Relaxed point defects in MgCd2Se3 (Cmc21)

Each is one defect in a periodic cell, named by the atoms that it adds and removes. Nearby atoms may have rearranged, and its site needn't be the most stable one. Unless it was free, the lattice is the bulk crystal's, which may come from another functional.

One Se vacancy (Cd16Mg8Se23, charge +1, atomic moments summing to 0.3 μB), relaxed in r2SCAN+rVV10:
47
Lattice="0 7.408 -6.9679 0 7.408 6.9679 12.823 0 0" pbc="T T T"
Se 6.42 6.263 -4.422
Se 0.042 9.971 -4.401
Se 10.753 6.132 -4.325
Se 4.291 9.921 -4.308
Se 8.499 9.878 -4.322
Se 2.096 6.133 -4.236
Cd 4.341 4.916 -3.522
Cd 8.531 4.936 -3.486
Mg 12.815 4.882 -3.5
Cd 2.136 8.659 -3.458
Mg 6.402 8.66 -3.508
Cd 10.695 8.652 -3.524
Se 6.423 8.571 -0.953
Se 6.419 1.155 -0.93
Se 12.781 4.834 -0.914
Se 10.749 8.693 -0.871
Se 0.031 12.288 -0.882
Se 8.494 12.375 -0.883
Se 2.084 1.215 -0.83
Se 10.739 1.258 -0.817
Se 4.369 4.915 -0.836
Se 8.491 4.965 -0.835
Se 2.098 8.696 -0.787
Se 4.298 12.386 -0.832
Cd 2.138 6.139 -0.432
Cd 4.299 2.402 0.011
Mg 0.009 2.45 0.011
Cd 8.529 2.456 0.004
Mg 6.42 6.208 -0.007
Cd 10.674 6.205 -0.032
Cd 4.348 9.87 -0.002
Cd 8.538 9.877 -0.026
Mg 12.807 9.885 0.023
Mg 6.42 13.588 -0.017
Cd 10.674 13.561 -0.006
Cd 2.135 13.566 0.088
Se 6.369 6.257 2.547
Se 10.799 6.183 2.627
Se 4.311 9.795 2.643
Se 8.491 9.845 2.626
Se 0.038 9.879 2.578
Cd 8.545 4.998 3.428
Cd 4.21 5.037 3.483
Cd 2.143 8.549 3.492
Mg 6.417 8.627 3.488
Cd 10.685 8.682 3.514
Mg 12.729 4.863 3.573

Mg in place of one Se atom (Cd16Mg9Se23, charge -4), relaxed in r2SCAN+rVV10:
48
Lattice="0 7.408 -6.9679 0 7.408 6.9679 12.823 0 0" pbc="T T T"
Se 6.589 6.281 -4.468
Se 4.414 9.498 -4.49
Se 12.776 9.916 -4.382
Se 8.562 9.88 -4.335
Se 10.771 6.106 -4.239
Se 2.063 6.157 -4.06
Cd 8.566 4.832 -3.493
Mg 6.538 8.61 -3.509
Cd 10.711 8.617 -3.395
Mg -0.001 4.872 -3.279
Cd 4.432 5.119 -3.335
Cd 2.136 8.767 -3.34
Se 6.401 1.148 -1.063
Se 4.135 12.632 -1.061
Se 6.405 8.548 -0.976
Se 1.975 1.121 -0.902
Se 12.79 12.24 -0.854
Se 10.734 1.229 -0.811
Se 8.459 4.979 -0.833
Se 8.374 12.341 -0.772
Se 0.111 4.917 -0.735
Se 4.162 5.002 -0.748
Se 2.106 8.542 -0.703
Se 10.755 8.64 -0.738
Cd 4.231 10.073 -0.377
Cd 4.194 2.412 -0.19
Cd 8.491 2.438 -0.048
Mg 0.006 2.489 0.008
Mg 6.305 6.14 -0.027
Mg 6.26 13.612 -0.037
Cd 10.733 6.075 0.056
Cd 8.501 9.816 0.053
Mg 0.065 9.856 0.092
Cd 10.648 13.512 0.052
Cd 2.027 13.571 0.351
Cd 1.478 6.235 1.615
Se 4.866 10.332 2.244
Cd 3.755 4.783 2.391
Cd 2.831 8.56 2.427
Se 6.303 6.225 2.512
Se 0.161 10.006 2.626
Se 10.555 6.069 2.721
Se 8.66 9.722 2.705
Mg 6.411 8.619 3.329
Mg 12.744 4.944 3.486
Cd 8.33 4.974 3.53
Cd 10.979 8.571 3.48
Mg 2.425 6.556 4.232

Cd in place of one Se atom (Cd17Mg8Se23, charge -1, atomic moments summing to 0.5 μB), relaxed in r2SCAN+rVV10:
48
Lattice="0 7.408 -6.9679 0 7.408 6.9679 12.823 0 0" pbc="T T T"
Se 6.356 6.142 -4.43
Se 8.5 9.799 -4.353
Se 2.128 6.132 -4.271
Se 10.743 6.298 -4.333
Se 4.439 9.781 -4.329
Cd 4.257 4.616 -3.669
Cd 2.136 8.716 -3.593
Cd 8.564 5.008 -3.524
Mg 12.789 5.004 -3.531
Mg 6.451 8.513 -3.473
Cd 10.806 8.826 -3.498
Se 6.452 1.107 -0.97
Se 4.446 4.893 -1.039
Se 12.816 4.874 -0.989
Se 2.068 8.66 -0.956
Se 10.815 1.289 -0.886
Se 8.546 4.947 -0.87
Se 6.416 8.545 -0.919
Se 10.739 8.698 -0.851
Se 0.056 12.274 -0.878
Se 8.553 12.378 -0.852
Se 4.355 12.284 -0.746
Se 2.091 1.348 -0.573
Cd 8.562 2.423 -0.05
Cd 2.216 6.079 -0.141
Cd 4.401 2.491 -0.002
Mg 6.439 6.142 -0.037
Cd 10.734 6.18 -0.041
Mg 0.034 9.865 -0.012
Cd 8.522 9.87 -0.008
Cd 2.17 13.596 0.046
Mg 6.437 13.553 -0.013
Cd 10.764 13.596 -0.018
Mg 12.819 2.584 0.118
Cd 4.248 9.762 0.09
Se 6.544 6.201 2.517
Cd 2.624 6.63 2.467
Se 12.656 10.081 2.512
Se 10.744 6.176 2.61
Se 8.342 9.897 2.638
Se 0.072 2.844 2.65
Se 3.998 9.443 2.699
Mg 6.28 8.574 3.429
Cd 10.565 8.708 3.385
Cd 4.389 4.871 3.519
Cd 8.604 4.897 3.458
Mg 0.155 5.336 3.565
Cd 0.985 8.123 4.016
